Relaxed surfaces of Si3C4Ti (P3m1)

Miller indices refer to the conventional cell with roughly a = 3.1 Å, c = 10.4 Å. A slab's termination, or an adsorbate's site, needn't be the most stable one. Unless it was free, the lattice is the bulk crystal's, which may come from another functional.

A (0001) slab (8 C, 6 Si and 2 Ti atoms), relaxed in r2SCAN with the first 8 atoms held:
16
Lattice="3.1264 0 0 -1.5632 2.7076 0 0 0 33.4213" pbc="T T F"
C 1.563 0.903 12.358
Si 0 0 12.973
C 0 0 14.853
Ti 0 1.805 15.673
C 0 1.805 17.748
Si 0 0 18.331
C 0 0 20.238
Si 1.563 0.903 20.852
C 0 1.805 7.521
Si 0 0 7.87
C 0 0 9.863
Si 1.563 0.903 10.446
C 1.563 0.903 22.758
Si 0 0 23.37
C 0 0 25.259
Ti 0 1.805 26.082

A (11-20) slab (28 C, 21 Si and 7 Ti atoms), relaxed in r2SCAN:
56
Lattice="5.4152 0 0 0 10.398 0 0 0 24.0793" pbc="T T F"
C 2.813 1.815 7.142
Ti 4.575 2.633 7.126
C 2.693 7.19 7.405
C 0.96 9.69 7.482
Si 2.544 0.12 7.593
C 4.334 4.501 7.614
Si 2.824 5.451 7.714
Si 1.103 7.954 7.682
C 0.084 1.895 8.749
Ti 1.923 2.71 8.712
Si 5.413 0.026 8.884
C 5.365 7.227 8.93
Si 3.599 7.896 8.888
C 3.629 9.79 8.92
C 1.705 4.762 8.974
Si 5.35 5.317 8.967
C 2.733 1.924 10.403
Ti 4.563 2.723 10.361
Si 2.692 0.048 10.487
C 4.452 4.799 10.525
Si 2.668 5.393 10.525
C 2.688 7.305 10.487
Si 0.886 7.921 10.508
C 0.88 9.829 10.488
Si 5.403 0.067 12.04
C 0.003 1.955 12.04
Ti 1.844 2.717 12.04
C 1.742 4.802 12.04
Si 5.364 5.385 12.04
C 5.381 7.297 12.04
Si 3.585 7.926 12.04
C 3.602 9.83 12.04
Si 2.692 0.048 13.592
C 4.452 4.799 13.554
Si 2.668 5.393 13.554
C 2.688 7.305 13.593
Si 0.886 7.921 13.571
C 0.88 9.829 13.591
C 2.733 1.924 13.676
Ti 4.563 2.723 13.718
C 1.705 4.762 15.105
Si 5.35 5.317 15.113
C 5.365 7.227 15.15
Si 5.413 0.026 15.196
Si 3.599 7.896 15.191
C 3.629 9.79 15.159
C 0.084 1.895 15.331
Ti 1.923 2.71 15.367
Si 2.824 5.451 16.366
Si 1.103 7.954 16.397
Si 2.544 0.12 16.486
C 4.334 4.501 16.465
C 0.96 9.69 16.598
C 2.693 7.19 16.674
C 2.813 1.815 16.937
Ti 4.575 2.633 16.953

A (10-10) slab (16 C, 12 Si and 4 Ti atoms), relaxed in r2SCAN with the first 12 atoms held:
32
Lattice="3.1264 0 0 0 10.398 0 0 0 24.6278" pbc="T T F"
Si 0 0.006 10.96
C 0 1.886 10.96
Si 0 5.364 10.96
C 0 7.271 10.96
Ti 1.563 2.706 11.863
C 1.563 4.781 11.863
Si 0 7.885 12.765
C 0 9.789 12.765
Si 1.563 0.006 13.668
C 1.563 1.886 13.668
Si 1.563 5.364 13.668
C 1.563 7.271 13.668
C 0 9.698 7.534
Si 0 7.995 7.581
C 1.563 7.173 8.132
Si 1.563 0.051 8.162
C 1.563 1.862 8.197
Si 1.563 5.427 8.555
Ti 0 2.626 9.007
C 0 4.784 9.137
Si 1.563 7.948 10.128
C 1.563 9.793 10.07
C 0 4.715 14.459
Ti 0 2.693 14.737
Si 1.563 7.728 15.52
C 1.563 9.664 15.487
Si 0 10.35 16.167
Si 0 5.244 16.315
C 0 7.092 16.257
C 0 1.665 16.724
C 1.563 4.392 16.911
Ti 1.563 2.61 17.512

A (10-12) slab (40 C, 30 Si and 10 Ti atoms), relaxed in r2SCAN with the first 28 atoms held:
80
Lattice="6.2529 0 0 0 11.7236 0 0 0 26.7072" pbc="T T F"
C 0 7.848 11.422
C 3.126 7.848 11.422
Ti 1.563 11.206 12.153
Ti 4.69 11.206 12.153
Si 1.563 7.977 12.507
Si 4.69 7.977 12.507
Si 0 2.256 12.58
Si 3.126 2.256 12.58
Si 1.563 4.909 12.944
Si 4.69 4.909 12.944
C 1.563 1.322 13.111
C 4.69 1.322 13.111
C 1.563 9.644 13.375
C 4.69 9.644 13.375
C 0 3.948 13.461
C 3.126 3.948 13.461
C 1.563 6.597 13.823
C 4.69 6.597 13.823
Ti 0 9.955 14.554
Ti 3.126 9.955 14.554
Si 0 6.726 14.908
Si 3.126 6.726 14.908
Si 1.563 1.005 14.981
Si 4.69 1.005 14.981
Si 0 3.658 15.345
Si 3.126 3.658 15.345
C 0 0.072 15.513
C 3.126 0.072 15.513
Ti 0.015 1.911 7.565
Si 4.281 10.597 7.861
Si 1.579 7.474 8
Si 1.99 10.61 7.952
Si 3.136 4.577 8.124
Si 0 4.756 8.154
C 1.444 0.587 8.292
C 4.838 0.56 8.309
C 1.499 3.776 8.262
C 4.764 3.762 8.264
Si 4.662 7.356 8.535
C 3.116 6.385 8.607
C 0.007 6.509 8.628
C 1.578 9.096 9.049
C 4.672 9.088 9.054
Ti 3.146 0.816 9.452
Ti 0.01 0.676 9.75
Si 0.029 9.246 10.117
Si 1.553 3.453 10.203
Si 4.703 3.459 10.212
Si 3.1 9.282 10.17
Si 3.121 6.15 10.598
Si 0 6.163 10.616
C 0.002 2.557 10.714
C 3.128 2.562 10.684
C 3.127 11.003 10.881
C 1.559 5.182 11.038
C 0 10.86 10.986
C 4.69 5.18 11.056
C 1.556 2.698 15.849
C 4.694 2.71 15.841
C 0.021 8.385 15.787
C 3.211 8.353 15.876
C 6.238 5.396 16.095
C 3.083 5.318 16.301
Ti 1.573 8.643 17.038
Ti 4.805 8.405 17.116
Si 1.423 5.425 17.281
Si 4.754 5.593 17.291
Si 0.018 11.516 17.294
Si 3.151 11.437 17.457
Si 1.425 2.288 17.803
Si 4.794 2.333 17.791
C 1.543 10.51 17.845
C 4.773 10.395 17.939
C 3.127 1.522 18.068
C 6.22 1.279 18.227
C 5.543 4.051 18.245
C 0.661 3.988 18.257
C 1.075 6.973 18.298
C 0.434 7.949 18.83
Ti 0.06 9.962 19.121

A (10-16) slab (64 C, 48 Si and 16 Ti atoms), relaxed in r2SCAN with the first 48 atoms held:
128
Lattice="6.2529 0 0 0 19.2882 0 0 0 26.3769" pbc="T T F"
Ti 0 13.146 11.729
Ti 3.126 13.146 11.729
Si 1.563 7.889 11.887
Si 4.69 7.889 11.887
C 0 11.183 12.011
C 3.126 11.183 12.011
C 1.563 16.544 12.017
C 4.69 16.544 12.017
Si 0 17.619 12.021
Si 3.126 17.619 12.021
C 1.563 1.639 12.168
C 4.69 1.639 12.168
Si 0 2.73 12.198
Si 3.126 2.73 12.198
C 1.563 6.037 12.342
C 4.69 6.037 12.342
Ti 1.563 10.865 13.188
Ti 4.69 10.865 13.188
Si 0 5.609 13.347
Si 3.126 5.609 13.347
C 1.563 8.903 13.471
C 4.69 8.903 13.471
C 0 14.264 13.476
C 3.126 14.264 13.476
Si 1.563 15.338 13.481
Si 4.69 15.338 13.481
C 0 18.647 13.628
C 3.126 18.647 13.628
Si 1.563 0.45 13.658
Si 4.69 0.45 13.658
C 0 3.757 13.802
C 3.126 3.757 13.802
Ti 0 8.585 14.648
Ti 3.126 8.585 14.648
Si 1.563 3.328 14.806
Si 4.69 3.328 14.806
C 0 6.622 14.93
C 3.126 6.622 14.93
C 1.563 11.984 14.936
C 4.69 11.984 14.936
Si 0 13.058 14.94
Si 3.126 13.058 14.94
C 1.563 16.367 15.087
C 4.69 16.367 15.087
Si 0 17.458 15.117
Si 3.126 17.458 15.117
C 1.563 1.476 15.261
C 4.69 1.476 15.261
Ti 2.641 1.059 7.463
C 3.112 3.96 7.649
C 6.248 4.008 7.636
C 1.741 18.654 7.652
Si 0.376 14.713 7.801
Si 1.55 4.827 7.919
Si 4.685 4.818 7.907
C 3.12 8.484 7.869
C 6.242 8.485 7.867
Si 2.675 14.614 7.86
C 3.112 12.9 8.041
Si 1.555 9.309 8.125
Si 4.681 9.321 8.13
C 6.21 13.002 8.097
C 4.408 0.323 8.227
Ti 3.265 17.952 8.65
Ti 0.037 18.212 8.553
Si 1.544 12.457 8.919
Si 4.656 12.513 8.934
C 6.155 16.156 8.856
C 4.646 1.636 9.034
Si 0.011 2.752 9.018
C 3.112 15.913 9.041
C 1.621 1.815 9.14
Si 3.13 2.891 9.2
C 4.68 6.148 9.209
C 1.562 6.153 9.217
Si 3.123 7.24 9.241
Si 6.245 7.236 9.234
C 1.55 10.616 9.43
C 4.684 10.641 9.424
Ti 4.692 15.54 10.175
Ti 1.495 15.583 10.181
Si 3.123 10.174 10.437
Si 6.241 10.171 10.439
C 0.026 18.83 10.548
Si 1.595 0.598 10.581
Si 4.67 0.559 10.606
C 1.55 13.562 10.564
C 4.696 13.566 10.563
C 3.116 18.803 10.591
C 3.154 3.922 10.749
C 6.239 3.853 10.677
Si 1.547 4.971 10.764
Si 4.712 4.986 10.773
C 3.126 8.284 10.875
C 6.249 8.279 10.872
Ti 1.561 6.204 16.115
Ti 4.691 6.217 16.1
Si 6.252 1.083 16.297
Si 3.125 1.191 16.258
C 0 9.749 16.43
C 3.126 9.755 16.426
C 1.559 4.197 16.497
C 4.688 4.213 16.46
Si 1.559 10.797 16.474
Si 4.694 10.797 16.473
C 3.136 14.079 16.524
Si 1.643 15.185 16.603
Si 4.611 15.225 16.613
C 3.14 18.685 16.61
C 6.249 14.282 16.749
C 6.247 18.443 16.772
Si 1.667 18.018 17.396
Si 0 8.251 17.487
Si 3.127 8.256 17.483
Ti 3.151 3.932 17.687
Ti 6.22 3.858 17.682
C 1.565 7.408 17.72
C 4.689 7.407 17.718
Si 3.128 12.715 17.757
Si 6.251 12.764 17.804
Si 4.576 18.261 17.803
C 3.192 2.034 17.915
C 6.146 1.953 17.917
C 2.423 16.389 17.874
C 3.807 16.465 17.855
C 1.556 11.922 17.964
C 4.697 11.917 17.968
Ti 4.652 1.438 18.963
